Relaxed crystal structures

Ti5CoSb2 (I4/mcm), relaxed in r2SCAN:
{"group": "I4/mcm", "cell": {"a": 10.383, "c": 5.136}, "sites": [["Ti", "4b", 0, 0.5, 0.25], ["Ti", "16k", 0.0698, 0.2019, 0], ["Co", "4a", 0, 0, 0.25], ["Sb", "8h", 0.164, 0.664, 0]]}
